Relaxed structures: P63mc GaN(0001)A on P63/mmc WSe2(0001)

4 cells of GaN(0001)A on 4 of WSe2(0001), with [1-210] along [11-20]; the film is strained by +3.7% and +3.7% in the plane and −1.7% along its normal. The learned potential PET-MAD placed the film on the substrate, for up to three pairs of terminations. DFT then relaxed up to 6 Å on each side of the interface, with the rest of the substrate held and the rest of the film rigid, and the same atoms of each slab alone.

The interface (36 Ga, 36 N, 32 Se and 16 W atoms), relaxed in r2SCAN+rVV10:
120
Lattice="6.5986 0 0 -3.2993 5.7146 0 0 0 60.48" pbc="T T F"
Se 1.656 0.946 6.89
Se 4.955 0.946 6.89
Se 0.006 3.803 6.89
Se 3.306 3.803 6.89
W 0.004 1.898 8.554
W 3.303 1.898 8.554
W -1.646 4.755 8.554
W 1.653 4.755 8.554
Se 1.653 0.945 10.214
Se 4.953 0.945 10.214
Se 0.004 3.803 10.214
Se 3.303 3.803 10.214
Se 0 1.905 13.53
Se 3.299 1.905 13.53
Se -1.65 4.762 13.53
Se 1.65 4.762 13.53
W 1.65 0.952 15.197
W 4.949 0.952 15.197
W 0 3.81 15.197
W 3.299 3.81 15.197
Se 0 1.905 16.863
Se 3.299 1.905 16.863
Se -1.65 4.762 16.863
Se 1.65 4.762 16.863
Se 1.65 0.952 20.072
Se 4.949 0.952 20.072
Se 0 3.81 20.072
Se 3.299 3.81 20.072
W 0 1.905 21.738
W 3.299 1.905 21.738
W -1.65 4.762 21.738
W 1.65 4.762 21.738
Se 1.65 0.952 23.405
Se 4.949 0.952 23.405
Se 0 3.81 23.405
Se 3.299 3.81 23.405
Se 0.043 5.698 26.482
Se 1.706 2.879 26.726
Se 3.314 5.665 26.725
Se -1.657 2.87 26.798
W 3.243 1.652 28.356
W 0.091 1.86 28.353
W 1.504 4.854 28.373
W -1.453 4.95 28.357
Se 4.921 2.882 29.764
Se 1.689 2.877 30.026
Se 3.308 5.682 30.026
Se 0.059 5.688 30.292
N -1.652 2.867 31.574
Ga -0.129 1.988 32.741
Ga 3.4 1.987 32.73
Ga -1.664 4.646 32.731
Ga 1.614 4.791 33.011
N 1.629 0.972 33.169
N 3.24 3.852 33.426
N 4.932 0.941 33.456
N 0.008 3.842 33.457
Ga 1.63 0.972 35.243
Ga 4.931 0.975 35.4
Ga -0.022 3.826 35.401
Ga 3.279 3.83 35.385
N -0.003 1.915 35.919
N 3.265 1.918 35.913
N -1.672 4.798 35.913
N 1.631 4.781 35.95
Ga -0.02 1.924 37.891
Ga 3.28 1.924 37.891
Ga -1.669 4.782 37.891
Ga 1.63 4.782 37.891
N 1.63 0.972 38.477
N 4.93 0.972 38.477
N -0.019 3.829 38.477
N 3.28 3.829 38.477
Ga 1.63 0.973 40.437
Ga 4.93 0.973 40.437
Ga -0.019 3.83 40.437
Ga 3.28 3.83 40.437
N -0.019 1.925 41.024
N 3.28 1.925 41.024
N -1.669 4.782 41.024
N 1.631 4.782 41.024
Ga -0.02 1.924 42.984
Ga 3.28 1.924 42.984
Ga -1.669 4.782 42.984
Ga 1.63 4.782 42.984
N 1.63 0.972 43.57
N 4.93 0.972 43.57
N -0.019 3.829 43.57
N 3.28 3.829 43.57
Ga 1.63 0.973 45.53
Ga 4.93 0.973 45.53
Ga -0.019 3.83 45.53
Ga 3.28 3.83 45.53
N -0.019 1.925 46.117
N 3.28 1.925 46.117
N -1.669 4.782 46.117
N 1.631 4.782 46.117
Ga -0.02 1.924 48.077
Ga 3.28 1.924 48.077
Ga -1.669 4.782 48.077
Ga 1.63 4.782 48.077
N 1.63 0.972 48.663
N 4.93 0.972 48.663
N -0.019 3.829 48.663
N 3.28 3.829 48.663
Ga 1.602 0.989 50.617
Ga 4.96 0.99 50.616
Ga -0.018 3.796 50.616
Ga 3.281 3.829 50.616
N -0.018 1.925 51.175
N 3.281 1.944 51.205
N -1.685 4.772 51.205
N 1.649 4.772 51.204
Ga 3.279 1.622 53.128
Ga -1.41 4.929 53.128
Ga 1.373 4.929 53.128
Ga -0.019 1.923 53.191
N 1.606 0.982 53.667
N 4.952 0.982 53.668
N -0.019 3.8 53.667

The strained slab of P63mc GaN(0001)A alone (36 Ga and 36 N atoms), relaxed in r2SCAN+rVV10:
72
Lattice="6.5986 0 0 -3.2993 5.7146 0 0 0 35.84" pbc="T T F"
N -1.652 2.87 6.876
Ga -0.201 2.032 7.936
Ga 3.495 2.032 7.936
Ga -1.652 4.546 7.936
N 1.648 0.965 8.344
Ga 1.647 4.775 8.546
N 4.947 0.912 8.755
N 0.044 3.849 8.755
N 3.251 3.849 8.755
Ga 1.647 0.965 10.433
Ga 4.946 0.988 10.688
Ga -0.022 3.812 10.688
Ga 3.316 3.812 10.688
N 0.019 1.905 11.204
N 3.275 1.905 11.204
N -1.652 4.801 11.204
N 1.647 4.775 11.24
Ga -0.003 1.918 13.171
Ga 3.296 1.918 13.171
Ga -1.653 4.776 13.171
Ga 1.647 4.776 13.171
N 1.647 0.966 13.756
N 4.946 0.966 13.756
N -0.003 3.823 13.756
N 3.296 3.823 13.756
Ga 1.647 0.967 15.717
Ga 4.946 0.967 15.717
Ga -0.003 3.824 15.717
Ga 3.297 3.824 15.717
N -0.003 1.919 16.303
N 3.297 1.919 16.303
N -1.652 4.776 16.303
N 1.647 4.776 16.303
Ga -0.003 1.918 18.264
Ga 3.296 1.918 18.264
Ga -1.653 4.776 18.264
Ga 1.647 4.776 18.264
N 1.647 0.966 18.849
N 4.946 0.966 18.849
N -0.003 3.823 18.849
N 3.296 3.823 18.849
Ga 1.647 0.967 20.81
Ga 4.946 0.967 20.81
Ga -0.003 3.824 20.81
Ga 3.297 3.824 20.81
N -0.003 1.919 21.396
N 3.297 1.919 21.396
N -1.652 4.776 21.396
N 1.647 4.776 21.396
Ga -0.003 1.918 23.357
Ga 3.296 1.918 23.357
Ga -1.653 4.776 23.357
Ga 1.647 4.776 23.357
N 1.647 0.966 23.942
N 4.946 0.966 23.942
N -0.003 3.823 23.942
N 3.296 3.823 23.942
Ga 1.618 0.983 25.896
Ga 4.977 0.984 25.896
Ga -0.002 3.789 25.895
Ga 3.297 3.823 25.896
N -0.002 1.918 26.454
N 3.297 1.938 26.485
N -1.669 4.766 26.485
N 1.665 4.766 26.484
Ga 3.296 1.616 28.408
Ga -1.393 4.923 28.407
Ga 1.389 4.923 28.407
Ga -0.003 1.917 28.47
N 1.622 0.976 28.947
N 4.968 0.975 28.948
N -0.003 3.794 28.946

The strained slab of P63mc GaN(0001)A alone (36 Ga and 36 N atoms), relaxed in r2SCAN+rVV10:
72
Lattice="6.5986 0 0 -3.2993 5.7146 0 0 0 35.84" pbc="T T F"
Ga 0.024 1.868 6.676
Ga 3.231 1.866 6.677
Ga -1.669 4.807 6.676
N 0.028 0.019 6.903
N 3.231 0.017 6.903
N 1.628 2.79 6.903
N 4.927 2.848 6.883
Ga 1.629 2.892 8.836
Ga 0.019 5.682 8.835
Ga 3.24 5.682 8.836
Ga 4.928 2.847 8.954
N -0.025 1.898 9.445
N 3.284 1.898 9.445
N -1.67 4.747 9.445
N 1.629 4.752 9.474
Ga -0.02 1.895 11.415
Ga 3.279 1.895 11.415
Ga -1.67 4.753 11.415
Ga 1.629 4.753 11.415
N 1.629 2.848 12
N 4.929 2.848 12
N -0.02 5.705 12
N 3.279 5.705 12
Ga 1.629 2.848 13.961
Ga 4.928 2.848 13.961
Ga -0.021 5.706 13.961
Ga 3.278 5.706 13.961
N -0.021 1.896 14.547
N 3.278 1.896 14.547
N -1.671 4.754 14.547
N 1.629 4.754 14.547
Ga -0.02 1.895 16.508
Ga 3.279 1.895 16.508
Ga -1.67 4.753 16.508
Ga 1.629 4.753 16.508
N 1.629 2.848 17.093
N 4.929 2.848 17.093
N -0.02 5.705 17.093
N 3.279 5.705 17.093
Ga 1.629 2.848 19.054
Ga 4.928 2.848 19.054
Ga -0.021 5.706 19.054
Ga 3.278 5.706 19.054
N -0.021 1.896 19.64
N 3.278 1.896 19.64
N -1.671 4.754 19.64
N 1.629 4.754 19.64
Ga -0.02 1.895 21.601
Ga 3.279 1.895 21.601
Ga -1.67 4.753 21.601
Ga 1.629 4.753 21.601
N 1.629 2.848 22.186
N 4.929 2.848 22.186
N -0.02 5.705 22.186
N 3.279 5.705 22.186
Ga 1.63 2.849 24.151
Ga 4.929 2.853 24.179
Ga -0.025 5.703 24.179
Ga 3.284 5.703 24.179
N -0.009 1.903 24.686
N 3.268 1.902 24.687
N 1.63 4.741 24.687
N -1.67 4.753 24.677
Ga -0.062 1.872 26.694
Ga 3.321 1.872 26.695
Ga -1.671 4.753 26.733
Ga 1.629 4.8 26.695
N 4.929 2.852 27.061
N -0.024 5.701 27.061
N 3.282 5.702 27.061
N 1.63 2.847 27.247
Ga 1.63 2.856 29.171
